Relaxed structures from a DFT study of these cases:
- the reaction Hf(NEtMe)4 → C12H31HfN4* + H* (by C-H scission; Hf(NEtMe)4 = tetrakis(ethylmethylamido)hafnium) at a full inhibitor layer of acetylacetone (enol) (bound by Hacac → C5H7O2* + ½ H2; 2.7 per nm²), less one molecule per cell, on bare W(110)
- the reaction Hf(NEtMe)4 → Hf(NEtMe)3* + NEtMe* (Hf(NEtMe)4 = tetrakis(ethylmethylamido)hafnium) at a full inhibitor layer of acetylacetone (enol) (bound by Hacac → C5H7O2* + ½ H2; 2.7 per nm²) on bare W(110)
- tetrakis(ethylmethylamido)hafnium adsorbed on a full inhibitor layer of acetylacetone (enol) (bound by Hacac → C5H7O2* + ½ H2; 2.7 per nm²), less one molecule per cell, on bare W(110)
- the reaction [C5H7O2]* + Hf(NEtMe)4 → NEtMe* + [C5H7O2]Hf(NEtMe)3* (Hf(NEtMe)4 = tetrakis(ethylmethylamido)hafnium) at a full inhibitor layer of acetylacetone (enol) (bound by Hacac → C5H7O2* + ½ H2; 2.7 per nm²) on bare W(110)
- the reaction Hf(NEtMe)4 → C12H31HfN4* + H* (by C-H scission; Hf(NEtMe)4 = tetrakis(ethylmethylamido)hafnium) at a full inhibitor layer of acetylacetone (enol) (bound by Hacac → C5H7O2* + ½ H2; 2.7 per nm²) on bare W(110)
- tetrakis(ethylmethylamido)hafnium adsorbed on a full inhibitor layer of acetylacetone (enol) (bound by Hacac → C5H7O2* + ½ H2; 2.7 per nm²) on bare W(110)

They can include metastable forms and reference structures, such as a clean host or a free molecule. Learned potentials proposed many of the starting structures, and made any amorphous part.

A slab (C32H60HfN4O8W84), relaxed in r2SCAN+rVV10 with the first 42 atoms held:
189
Lattice="12.9382 0 0 -5.9863 11.47 0 0 0 32.5" pbc="T T F"
W 3.862 0.273 6
W 11.586 0.819 6
W 6.373 1.365 6
W 1.159 1.912 6
W 8.883 2.458 6
W 3.669 3.004 6
W -1.545 3.55 6
W 6.179 4.096 6
W 0.965 4.643 6
W 8.69 5.189 6
W 3.476 5.735 6
W -1.738 6.281 6
W 5.986 6.827 6
W 0.772 7.374 6
W 8.497 7.92 6
W 3.283 8.466 6
W -1.931 9.012 6
W 5.793 9.558 6
W 0.579 10.104 6
W -4.635 10.651 6
W 3.09 11.197 6
W 0 0 8.235
W 7.724 0.546 8.235
W 2.51 1.092 8.235
W 10.235 1.639 8.235
W 5.021 2.185 8.235
W -0.193 2.731 8.235
W 7.531 3.277 8.235
W 2.317 3.823 8.235
W 10.042 4.37 8.235
W 4.828 4.916 8.235
W -0.386 5.462 8.235
W 7.338 6.008 8.235
W 2.124 6.554 8.235
W -3.09 7.101 8.235
W 4.635 7.647 8.235
W -0.579 8.193 8.235
W 7.145 8.739 8.235
W 1.931 9.285 8.235
W -3.283 9.832 8.235
W 4.441 10.378 8.235
W -0.772 10.924 8.235
W 8.668 5.19 10.444
W 0.753 7.374 10.432
W -1.921 8.997 10.45
W 5.783 9.562 10.441
W 3.839 0.276 10.465
W 11.599 0.826 10.451
W 6.367 1.346 10.515
W 1.153 1.892 10.5
W 8.86 2.456 10.464
W 3.655 3.007 10.468
W -1.541 3.531 10.495
W 6.163 4.063 10.492
W 0.945 4.643 10.463
W 3.477 5.715 10.509
W -1.752 6.258 10.462
W 5.981 6.821 10.468
W 8.516 7.923 10.491
W 3.268 8.443 10.46
W 0.598 10.115 10.483
W -4.638 10.63 10.52
W 3.102 11.187 10.451
W 4.44 10.3 12.533
W 2.513 1.032 12.62
W 7.559 3.254 12.634
W -0.385 5.467 12.624
W 7.358 5.962 12.592
W 2.065 6.568 12.643
W -0.571 8.146 12.563
W -0.815 10.891 12.644
W 7.864 0.511 12.707
W 10.208 1.6 12.654
W -0.134 2.774 12.725
W 2.268 3.783 12.709
W 9.984 4.363 12.671
W 4.914 4.951 12.714
W -3.093 7.092 12.677
W 4.671 7.618 12.679
W 7.055 8.692 12.658
W 1.892 9.28 12.675
W -3.165 9.786 12.736
W 4.978 2.106 12.805
W 6.901 11.385 12.828
O 11.989 1.49 14.137
O 4.125 3.72 14.153
O 7.512 1.902 14.251
O -0.609 4.192 14.286
O 4.535 6.381 14.342
O -3.531 8.409 14.328
O 1.496 10.648 14.324
O -3.636 11.167 14.274
C 2.358 5.3 14.616
C 3.152 6.543 14.623
C 0.11 10.71 14.643
C 5.512 0.577 14.745
C 10.693 1.639 14.728
C 6.159 1.901 14.691
C 10.235 3.014 14.738
C -1.981 4.278 14.681
C 8.024 8.409 14.656
C 2.843 3.919 14.761
C 7.418 9.709 14.837
C -4.974 11.063 14.769
H 9.278 3.096 15.247
H 1.42 5.403 15.159
H 7.872 6.315 15.159
H 4.593 0.572 15.328
H -0.033 8.679 15.326
H 6.497 9.659 15.41
H 4.623 11.129 15.524
H -1.752 6.216 15.561
C 7.624 7.297 15.59
H 3.408 8.443 15.593
H 6.314 3.803 15.68
C -0.322 9.687 15.653
C 10.324 0.679 15.806
H 0.801 1.497 15.752
C -2.133 5.228 15.835
H 6.549 7.317 15.771
C 2.95 7.468 15.789
H -1.407 9.701 15.76
H 9.239 0.691 15.916
C 6.075 2.763 15.921
C 0.819 0.439 15.995
H 2.927 2.174 15.999
H 1.886 7.626 15.966
C 2.66 3.229 16.068
H 9.756 5.332 16.112
H 5.089 2.731 16.372
H 1.614 3.303 16.366
H 12.82 0.184 16.486
H 8.158 7.373 16.547
H 0.134 9.878 16.633
H 1.632 0.246 16.703
H 6.799 2.395 16.658
H -1.576 4.866 16.71
H 3.399 7.043 16.698
H 10.778 0.928 16.773
H 3.267 3.704 16.85
H -2.186 7.91 17.086
H 2.462 10.359 17.124
H -4.208 9.251 17.544
H -2.784 10.288 17.502
H 0.071 7.116 17.715
H 5.091 0.571 17.845
H 1.961 8.897 17.947
H 4.409 9.066 17.967
C -2.373 8.263 18.113
C -3.272 9.483 18.055
C 2.409 9.881 18.116
H 8.141 1.042 18.22
H 3.459 1.126 18.254
C 4.487 1.029 18.639
H -2.899 7.434 18.621
C -0.242 7.371 18.741
C 3.826 9.688 18.651
H 4.882 2.044 18.785
N -1.117 8.526 18.779
H 4.351 10.639 18.757
N 1.531 10.64 18.99
H -3.504 9.858 19.055
C 7.964 0.538 19.184
H -0.72 6.477 19.172
H 0.674 7.547 19.326
H 3.806 9.201 19.63
H 7.206 1.117 19.721
N 4.531 0.222 19.842
H 8.895 0.609 19.763
Hf -0.255 10.057 19.811
H 2.677 0.909 20.538
H 4.288 2.833 20.832
C 3.699 0.734 20.915
H -1.727 7.449 21.18
C 4.227 2.017 21.554
H -2.662 8.884 21.6
H -2.364 11.433 21.688
N -0.003 9.562 21.779
H 1.69 10.818 21.833
H 5.225 1.849 21.964
C -2.004 8.108 22.004
H 3.572 2.342 22.365
C 1.115 10.158 22.489
H -2.576 7.53 22.73
C -0.779 8.717 22.664
H 1.81 9.396 22.875
H -0.146 7.91 23.071
H 0.774 10.753 23.35
H -1.099 9.309 23.538

A slab (C32H60HfN4O8W84), relaxed in r2SCAN+rVV10 with the first 42 atoms held:
189
Lattice="12.9382 0 0 -5.9863 11.47 0 0 0 32.5" pbc="T T F"
W 3.862 0.273 6
W 11.586 0.819 6
W 6.373 1.365 6
W 1.159 1.912 6
W 8.883 2.458 6
W 3.669 3.004 6
W -1.545 3.55 6
W 6.179 4.096 6
W 0.965 4.643 6
W 8.69 5.189 6
W 3.476 5.735 6
W -1.738 6.281 6
W 5.986 6.827 6
W 0.772 7.374 6
W 8.497 7.92 6
W 3.283 8.466 6
W -1.931 9.012 6
W 5.793 9.558 6
W 0.579 10.104 6
W -4.635 10.651 6
W 3.09 11.197 6
W 0 0 8.235
W 7.724 0.546 8.235
W 2.51 1.092 8.235
W 10.235 1.639 8.235
W 5.021 2.185 8.235
W -0.193 2.731 8.235
W 7.531 3.277 8.235
W 2.317 3.823 8.235
W 10.042 4.37 8.235
W 4.828 4.916 8.235
W -0.386 5.462 8.235
W 7.338 6.008 8.235
W 2.124 6.554 8.235
W -3.09 7.101 8.235
W 4.635 7.647 8.235
W -0.579 8.193 8.235
W 7.145 8.739 8.235
W 1.931 9.285 8.235
W -3.283 9.832 8.235
W 4.441 10.378 8.235
W -0.772 10.924 8.235
W 8.669 5.19 10.445
W 0.753 7.374 10.432
W 5.783 9.562 10.441
W 3.839 0.276 10.464
W 11.6 0.825 10.452
W 6.367 1.347 10.515
W 1.152 1.893 10.5
W 8.861 2.456 10.464
W 3.655 3.007 10.468
W -1.541 3.53 10.496
W 6.163 4.063 10.491
W 0.945 4.643 10.464
W 3.476 5.715 10.509
W -1.752 6.258 10.462
W 5.981 6.82 10.467
W 8.516 7.923 10.491
W 3.268 8.443 10.46
W -1.921 8.997 10.45
W 0.598 10.115 10.483
W -4.637 10.63 10.519
W 3.102 11.187 10.451
W 4.441 10.3 12.533
W 2.513 1.034 12.619
W 7.559 3.254 12.634
W -0.386 5.467 12.625
W 7.357 5.961 12.591
W 2.064 6.569 12.643
W -0.573 8.147 12.564
W -0.816 10.892 12.645
W 7.864 0.512 12.707
W 10.209 1.6 12.655
W -0.133 2.774 12.726
W 2.268 3.784 12.71
W 9.984 4.363 12.672
W 4.914 4.951 12.714
W -3.094 7.092 12.677
W 4.67 7.618 12.679
W 7.053 8.691 12.658
W 1.891 9.28 12.676
W -3.168 9.789 12.735
W 4.978 2.106 12.806
W 6.906 11.381 12.832
O 11.988 1.491 14.138
O 4.126 3.721 14.154
O 7.512 1.903 14.251
O -0.609 4.193 14.287
O 4.536 6.381 14.342
O -3.543 8.413 14.322
O 1.496 10.649 14.325
O -3.64 11.168 14.273
C 2.359 5.301 14.616
C 3.153 6.544 14.623
C 0.111 10.71 14.644
C 5.512 0.578 14.746
C 10.693 1.64 14.729
C 6.159 1.901 14.691
C 10.235 3.014 14.737
C -1.981 4.279 14.682
C 8.013 8.414 14.656
C 2.844 3.92 14.762
C 7.412 9.717 14.838
C -4.975 11.068 14.774
H 9.277 3.096 15.245
H 1.421 5.404 15.159
H 7.874 6.324 15.169
H 4.594 0.572 15.331
H -0.023 8.682 15.333
H 6.491 9.671 15.412
H 4.618 11.131 15.534
H -1.761 6.218 15.567
C 7.622 7.307 15.597
H 3.41 8.444 15.594
H 6.314 3.804 15.681
C -0.319 9.688 15.656
C 10.323 0.683 15.81
H 0.801 1.503 15.755
C -2.134 5.226 15.839
H 6.547 7.321 15.781
C 2.953 7.469 15.79
H -1.405 9.697 15.76
H 9.238 0.7 15.92
C 6.075 2.764 15.922
C 0.824 0.445 16
H 2.93 2.178 16.004
H 1.889 7.627 15.968
C 2.663 3.233 16.07
H 9.756 5.32 16.122
H 5.09 2.731 16.373
H 1.617 3.307 16.37
H 12.83 0.189 16.5
H 8.159 7.391 16.552
H 0.133 9.884 16.637
H 1.643 0.256 16.702
H 6.8 2.395 16.659
H -1.57 4.865 16.71
H 3.403 7.043 16.697
H 10.778 0.936 16.776
H 3.269 3.71 16.851
H -2.194 7.923 17.12
H 2.463 10.354 17.113
H -2.779 10.307 17.52
H -4.208 9.277 17.586
H 0.067 7.125 17.741
H 5.041 0.573 17.865
H 1.959 8.906 17.958
H 4.407 9.067 17.977
C -2.372 8.286 18.146
C -3.265 9.509 18.085
C 2.41 9.891 18.112
H 8.144 1.055 18.171
H 3.43 1.147 18.326
C 4.47 1.046 18.675
H -2.897 7.463 18.665
C 3.826 9.702 18.651
H 4.354 10.653 18.741
H 4.88 2.059 18.793
C -0.24 7.389 18.767
N -1.109 8.549 18.8
N 1.535 10.667 18.975
C 7.97 0.568 19.144
H -3.485 9.894 19.084
H -0.722 6.501 19.205
H 0.679 7.564 19.346
H 3.805 9.231 19.636
H 8.903 0.647 19.718
H 7.214 1.155 19.675
Hf -0.238 10.085 19.821
N 4.553 0.253 19.886
H 2.753 1.002 20.657
H 4.437 2.876 20.862
C 3.784 0.799 20.99
H -1.753 7.542 21.192
C 4.379 2.068 21.593
H -2.617 9 21.681
H 3.719 0.036 21.771
N 0.068 9.577 21.778
H 1.801 10.777 21.806
H 5.388 1.871 21.964
C -1.975 8.19 22.041
H 3.77 2.422 22.428
C 1.226 10.122 22.466
C -0.706 8.737 22.67
H -2.543 7.615 22.774
H 1.907 9.33 22.814
H -0.088 7.897 23.032
H 0.93 10.708 23.349
H -0.972 9.316 23.57

A slab (C32H60HfN4O8W84), relaxed in r2SCAN+rVV10 with the first 42 atoms held:
189
Lattice="12.9382 0 0 -5.9863 11.47 0 0 0 32.5" pbc="T T F"
W 3.862 0.273 6
W 11.586 0.819 6
W 6.373 1.365 6
W 1.159 1.912 6
W 8.883 2.458 6
W 3.669 3.004 6
W -1.545 3.55 6
W 6.179 4.096 6
W 0.965 4.643 6
W 8.69 5.189 6
W 3.476 5.735 6
W -1.738 6.281 6
W 5.986 6.827 6
W 0.772 7.374 6
W 8.497 7.92 6
W 3.283 8.466 6
W -1.931 9.012 6
W 5.793 9.558 6
W 0.579 10.104 6
W -4.635 10.651 6
W 3.09 11.197 6
W 0 0 8.235
W 7.724 0.546 8.235
W 2.51 1.092 8.235
W 10.235 1.639 8.235
W 5.021 2.185 8.235
W -0.193 2.731 8.235
W 7.531 3.277 8.235
W 2.317 3.823 8.235
W 10.042 4.37 8.235
W 4.828 4.916 8.235
W -0.386 5.462 8.235
W 7.338 6.008 8.235
W 2.124 6.554 8.235
W -3.09 7.101 8.235
W 4.635 7.647 8.235
W -0.579 8.193 8.235
W 7.145 8.739 8.235
W 1.931 9.285 8.235
W -3.283 9.832 8.235
W 4.441 10.378 8.235
W -0.772 10.924 8.235
W 11.596 0.828 10.45
W 8.666 5.19 10.443
W 0.755 7.374 10.435
W -1.919 8.997 10.449
W 5.779 9.567 10.44
W 3.842 0.278 10.468
W 6.369 1.347 10.512
W 1.153 1.891 10.498
W 8.859 2.458 10.462
W 3.653 3.007 10.473
W -1.542 3.534 10.494
W 6.161 4.065 10.489
W 0.943 4.642 10.465
W 3.475 5.715 10.514
W -1.756 6.259 10.465
W 5.982 6.817 10.459
W 8.514 7.926 10.491
W 3.268 8.442 10.468
W 0.6 10.113 10.483
W -4.635 10.635 10.515
W 3.102 11.187 10.451
W 4.441 10.321 12.542
W 2.527 1.015 12.639
W 10.197 1.592 12.64
W 7.556 3.258 12.633
W -0.391 5.462 12.633
W 7.345 5.968 12.584
W -0.571 8.136 12.557
W -0.797 10.884 12.644
W 7.852 0.52 12.714
W -0.143 2.772 12.719
W 2.261 3.76 12.714
W 9.982 4.372 12.667
W 4.904 4.959 12.724
W 2.055 6.549 12.654
W -3.103 7.095 12.68
W 4.689 7.607 12.686
W 7.067 8.702 12.652
W 1.867 9.279 12.695
W -3.152 9.786 12.721
W 4.988 2.109 12.798
W 6.921 11.39 12.804
H 3.685 9.058 13.697
O 12.025 1.494 14.163
O 4.126 3.713 14.155
O 7.515 1.915 14.266
O -0.604 4.198 14.302
O -3.522 8.433 14.332
O -3.512 11.178 14.316
O 4.51 6.364 14.357
O 1.48 10.656 14.353
C 2.334 5.269 14.609
C 3.122 6.514 14.639
C 8.03 8.459 14.633
C 10.719 1.641 14.71
C 6.16 1.918 14.698
C 10.239 3.011 14.711
C -1.982 4.282 14.673
C 7.429 9.794 14.728
C 0.09 10.73 14.659
C -4.881 11.132 14.708
C 5.505 0.602 14.758
C 2.837 3.892 14.761
H 9.279 3.081 15.217
H 1.395 5.359 15.153
H 4.578 0.604 15.326
H 7.91 6.428 15.326
H 6.52 9.774 15.323
H -0.052 8.708 15.371
H 4.68 11.144 15.538
H -1.803 6.216 15.591
H 6.219 3.853 15.65
C 7.635 7.436 15.663
H 3.401 8.373 15.659
C -0.358 9.716 15.678
H 9.242 0.66 15.839
C 10.331 0.688 15.781
H 0.876 1.535 15.756
C -2.16 5.213 15.841
C 2.931 7.402 15.832
H 6.555 7.448 15.82
H -1.445 9.722 15.765
C 6.072 2.801 15.916
C 0.886 0.468 15.959
H 1.87 7.565 16.029
H 2.972 2.19 16.061
C 2.688 3.242 16.093
H 9.725 5.282 16.111
H -0.066 0.2 16.415
H 5.12 2.701 16.427
H 1.646 3.312 16.407
H 6.87 2.508 16.61
H 8.15 7.622 16.617
H 1.686 0.242 16.675
H -1.597 4.845 16.712
H 3.391 6.948 16.723
H 0.076 9.923 16.668
H 10.724 0.968 16.769
H 3.301 3.759 16.844
H 2.271 9.94 17.002
H 7.752 0.653 17.446
H 3.857 9.266 17.72
C 3.067 10.005 17.736
H 7.778 9.592 17.997
H 12.26 1.221 18.225
H 5.829 8.033 18.297
C 8.015 0.509 18.5
H -1.183 2.873 18.584
N 3.145 11.027 18.576
H 9.165 2.336 18.654
H 7.138 0.051 18.977
C -0.696 1.984 19.013
C 7.58 9.995 19
H -5.119 11.059 18.983
H 7.459 2.494 19.093
C 8.33 1.839 19.152
H 0.352 2.237 19.218
C 5.76 8.407 19.331
N 6.195 9.801 19.382
H 4.692 8.367 19.599
H -4.661 9.514 19.697
H 7.566 7.379 19.977
Hf 4.778 11.113 19.974
N 11.537 1.493 20.186
H 8.584 1.723 20.211
H 6.082 6.459 20.201
C 6.515 7.459 20.258
H 10.796 3.346 20.824
H 1.996 10.664 21.023
H 0.327 3.542 21.106
C 11.361 2.488 21.227
H 6.459 7.801 21.293
C -0.274 2.999 21.836
N 3.97 10.542 21.756
C 2.54 10.347 21.916
H 10.741 2.045 22.012
H 6.669 10.115 22.018
H 2.29 9.289 22.091
H 0.324 2.168 22.216
H -0.484 3.681 22.662
H 2.149 10.92 22.769
H 12.235 0.098 22.937
C 4.696 10.065 22.922
C 6.157 10.48 22.913
H 4.618 8.967 22.998
H 6.678 10.075 23.782
H 4.216 10.462 23.83

A slab (C32H60HfN4O8W84), relaxed in r2SCAN+rVV10 with the first 42 atoms held:
189
Lattice="12.9382 0 0 -5.9863 11.47 0 0 0 32.5" pbc="T T F"
W 3.862 0.273 6
W 11.586 0.819 6
W 6.373 1.365 6
W 1.159 1.912 6
W 8.883 2.458 6
W 3.669 3.004 6
W -1.545 3.55 6
W 6.179 4.096 6
W 0.965 4.643 6
W 8.69 5.189 6
W 3.476 5.735 6
W -1.738 6.281 6
W 5.986 6.827 6
W 0.772 7.374 6
W 8.497 7.92 6
W 3.283 8.466 6
W -1.931 9.012 6
W 5.793 9.558 6
W 0.579 10.104 6
W -4.635 10.651 6
W 3.09 11.197 6
W 0 0 8.235
W 7.724 0.546 8.235
W 2.51 1.092 8.235
W 10.235 1.639 8.235
W 5.021 2.185 8.235
W -0.193 2.731 8.235
W 7.531 3.277 8.235
W 2.317 3.823 8.235
W 10.042 4.37 8.235
W 4.828 4.916 8.235
W -0.386 5.462 8.235
W 7.338 6.008 8.235
W 2.124 6.554 8.235
W -3.09 7.101 8.235
W 4.635 7.647 8.235
W -0.579 8.193 8.235
W 7.145 8.739 8.235
W 1.931 9.285 8.235
W -3.283 9.832 8.235
W 4.441 10.378 8.235
W -0.772 10.924 8.235
W 11.596 0.828 10.45
W 8.666 5.189 10.444
W 0.755 7.373 10.434
W -1.919 8.997 10.448
W 5.779 9.567 10.44
W 3.842 0.279 10.467
W 6.369 1.348 10.511
W 1.154 1.894 10.499
W 8.859 2.456 10.463
W 3.653 3.008 10.475
W -1.542 3.534 10.494
W 6.16 4.066 10.491
W 0.944 4.641 10.466
W 3.475 5.715 10.516
W -1.756 6.257 10.465
W 5.982 6.817 10.458
W 8.513 7.925 10.49
W 3.269 8.442 10.467
W 0.601 10.112 10.481
W -4.635 10.635 10.514
W 3.102 11.187 10.452
W 4.44 10.321 12.541
W 2.53 1.015 12.638
W 10.198 1.591 12.64
W 7.556 3.255 12.635
W -0.391 5.46 12.633
W 7.344 5.969 12.585
W -0.572 8.136 12.556
W -0.794 10.887 12.637
W 7.849 0.518 12.715
W -0.141 2.77 12.722
W 2.263 3.762 12.724
W 9.981 4.368 12.672
W 4.902 4.966 12.727
W 2.052 6.551 12.655
W -3.106 7.092 12.678
W 4.69 7.612 12.687
W 7.066 8.702 12.654
W 1.866 9.277 12.694
W -3.151 9.784 12.714
W 4.991 2.108 12.799
W 6.924 11.391 12.797
H 3.688 9.058 13.699
O 12.027 1.489 14.165
O 4.117 3.721 14.153
O 7.511 1.908 14.271
O -0.608 4.196 14.305
O -3.524 8.438 14.327
O -3.495 11.174 14.309
O 4.496 6.382 14.361
O 1.475 10.646 14.354
C 2.328 5.28 14.612
C 3.108 6.532 14.644
C 8.028 8.469 14.631
C 10.719 1.63 14.71
C 6.156 1.91 14.704
C 10.244 3 14.736
C -1.985 4.275 14.679
C 7.434 9.81 14.717
C 0.084 10.722 14.656
C -4.863 11.14 14.696
C 5.508 0.592 14.777
C 2.836 3.906 14.774
H 9.279 3.069 15.231
H 1.386 5.365 15.152
H 4.575 0.595 15.337
H 7.906 6.448 15.348
H -0.097 8.673 15.281
H 6.525 9.8 15.312
H -1.849 6.244 15.528
H 4.664 11.103 15.453
H 6.211 3.857 15.63
C -0.386 9.673 15.631
C 10.325 0.637 15.748
H 1.005 1.553 15.714
C 7.637 7.46 15.677
H 3.331 8.407 15.697
H -1.473 9.697 15.719
H 9.238 0.616 15.812
C -2.163 5.238 15.822
C 2.906 7.41 15.849
H 6.558 7.477 15.841
C 0.915 0.494 15.933
C 6.064 2.81 15.91
H 3 2.231 16.109
C 2.709 3.281 16.121
H 9.728 5.281 16.125
H 1.84 7.524 16.052
H -0.074 0.324 16.351
H 5.11 2.717 16.417
H 1.671 3.351 16.448
H 6.859 2.53 16.613
H 8.158 7.658 16.625
H 0.052 9.821 16.63
H 1.663 0.214 16.688
H 10.74 0.876 16.743
H -1.56 4.924 16.685
H 3.388 6.961 16.729
H 3.328 3.818 16.852
H 1.474 11.385 17.037
H -0.641 2.776 17.239
H 5.519 10.092 17.5
H 8.174 1.311 17.819
H 9.861 3.156 17.768
H 7.222 9.829 17.849
H 1.868 9.234 17.86
C 7.771 0.314 18.009
C 6.213 9.684 18.248
C -0.478 2.554 18.305
H 6.021 8.602 18.301
H 0.304 1.796 18.371
C 2.716 9.643 18.399
H 5.8 1.016 18.528
N 2.862 10.947 18.55
C 10.115 2.979 18.827
H -0.102 3.467 18.782
H 3.475 8.97 18.782
N 11.25 2.066 18.932
C 6.588 0.398 18.961
H -1.847 4.901 19.078
H 0.194 10.873 19.151
H 9.231 2.483 19.273
C 10.292 4.317 19.535
H 9.375 4.905 19.463
H -4.202 9.676 19.544
N 6.008 10.322 19.542
Hf 10.578 0.281 19.572
H 6.888 0.832 19.918
H -4.476 11.174 20.442
C -4.624 10.092 20.461
H 10.531 4.171 20.59
H 6.705 8.667 20.624
C 6.831 9.762 20.6
H -4.06 9.682 21.301
H 3.402 10.01 21.402
N 10.063 0.533 21.505
H 6.464 10.147 21.556
H 8.471 2.789 21.718
H 10.922 2.357 21.97
C 3.406 10.857 22.099
C 10.192 1.668 22.402
H 2.358 11.059 22.355
C 8.884 2.411 22.656
H 3.919 10.523 23.012
H 8.136 1.765 23.119
H 9.046 3.261 23.322
H 10.61 1.328 23.363

A slab (C20H28O8W84), relaxed in r2SCAN+rVV10 with the first 42 atoms held:
140
Lattice="12.9382 0 0 -5.9863 11.47 0 0 0 25" pbc="T T F"
W 3.862 0.273 6
W 11.586 0.819 6
W 6.373 1.365 6
W 1.159 1.912 6
W 8.883 2.458 6
W 3.669 3.004 6
W -1.545 3.55 6
W 6.179 4.096 6
W 0.965 4.643 6
W 8.69 5.189 6
W 3.476 5.735 6
W -1.738 6.281 6
W 5.986 6.827 6
W 0.772 7.374 6
W 8.497 7.92 6
W 3.283 8.466 6
W -1.931 9.012 6
W 5.793 9.558 6
W 0.579 10.104 6
W -4.635 10.651 6
W 3.09 11.197 6
W 0 0 8.235
W 7.724 0.546 8.235
W 2.51 1.092 8.235
W 10.235 1.639 8.235
W 5.021 2.185 8.235
W -0.193 2.731 8.235
W 7.531 3.277 8.235
W 2.317 3.823 8.235
W 10.042 4.37 8.235
W 4.828 4.916 8.235
W -0.386 5.462 8.235
W 7.338 6.008 8.235
W 2.124 6.554 8.235
W -3.09 7.101 8.235
W 4.635 7.647 8.235
W -0.579 8.193 8.235
W 7.145 8.739 8.235
W 1.931 9.285 8.235
W -3.283 9.832 8.235
W 4.441 10.378 8.235
W -0.772 10.924 8.235
W 11.599 0.828 10.45
W 8.669 5.191 10.444
W 0.752 7.373 10.432
W -1.919 8.998 10.45
W 5.78 9.563 10.439
W 3.842 0.279 10.466
W 6.369 1.348 10.515
W 1.154 1.894 10.501
W 8.861 2.457 10.465
W 3.655 3.007 10.472
W -1.542 3.531 10.496
W 6.162 4.064 10.491
W 0.944 4.642 10.465
W 3.474 5.714 10.51
W -1.753 6.259 10.465
W 5.98 6.821 10.466
W 8.517 7.925 10.493
W 3.267 8.443 10.458
W 0.599 10.115 10.483
W -4.637 10.632 10.519
W 3.102 11.186 10.451
W 4.436 10.297 12.531
W 2.527 1.031 12.624
W 7.559 3.258 12.635
W -0.387 5.467 12.628
W 7.356 5.968 12.586
W 2.065 6.568 12.641
W -0.572 8.147 12.563
W -0.807 10.888 12.648
W 7.862 0.511 12.705
W 10.21 1.597 12.656
W -0.137 2.777 12.727
W 2.268 3.782 12.718
W 9.981 4.363 12.675
W 4.916 4.952 12.715
W -3.097 7.093 12.683
W 4.669 7.618 12.677
W 7.046 8.699 12.662
W 1.894 9.279 12.673
W -3.159 9.789 12.724
W 4.986 2.108 12.81
W 6.909 11.391 12.82
O 11.987 1.486 14.142
O 7.512 1.903 14.248
O 4.128 3.726 14.155
O -0.619 4.194 14.289
O 4.541 6.386 14.341
O -3.546 8.437 14.314
O 1.495 10.646 14.319
O -3.573 11.181 14.283
C 2.362 5.314 14.611
C 3.161 6.555 14.626
C 8.008 8.452 14.644
C 5.516 0.572 14.749
C 10.688 1.631 14.731
C 6.16 1.898 14.697
C 10.231 3.007 14.741
C -1.99 4.274 14.689
C 0.113 10.705 14.653
C -4.924 11.116 14.736
C 2.849 3.931 14.769
C 7.412 9.779 14.768
H 9.272 3.086 15.245
H 1.425 5.418 15.155
H 4.596 0.567 15.33
H 7.909 6.413 15.318
H -0.025 8.679 15.351
H 6.504 9.752 15.362
H 4.629 11.12 15.521
H -1.788 6.214 15.587
H 3.413 8.459 15.592
H 6.293 3.796 15.704
C 7.631 7.416 15.667
C -0.288 9.689 15.687
C 10.327 0.667 15.811
H 0.913 1.532 15.757
C -2.15 5.216 15.85
H 6.553 7.42 15.835
C 2.97 7.48 15.798
H 9.244 0.672 15.934
C 6.084 2.748 15.937
H -1.366 9.718 15.851
C 0.876 0.469 15.979
H 1.909 7.624 16.002
H 2.965 2.225 16.06
C 2.691 3.279 16.098
H 9.738 5.296 16.13
H -0.083 0.253 16.444
H 5.111 2.686 16.411
H 1.65 3.357 16.414
H 8.149 7.601 16.618
H 0.229 9.88 16.638
H 1.666 0.221 16.697
H 6.836 2.388 16.651
H -1.585 4.851 16.718
H 3.447 7.058 16.693
H 10.794 0.915 16.772
H 3.309 3.785 16.85
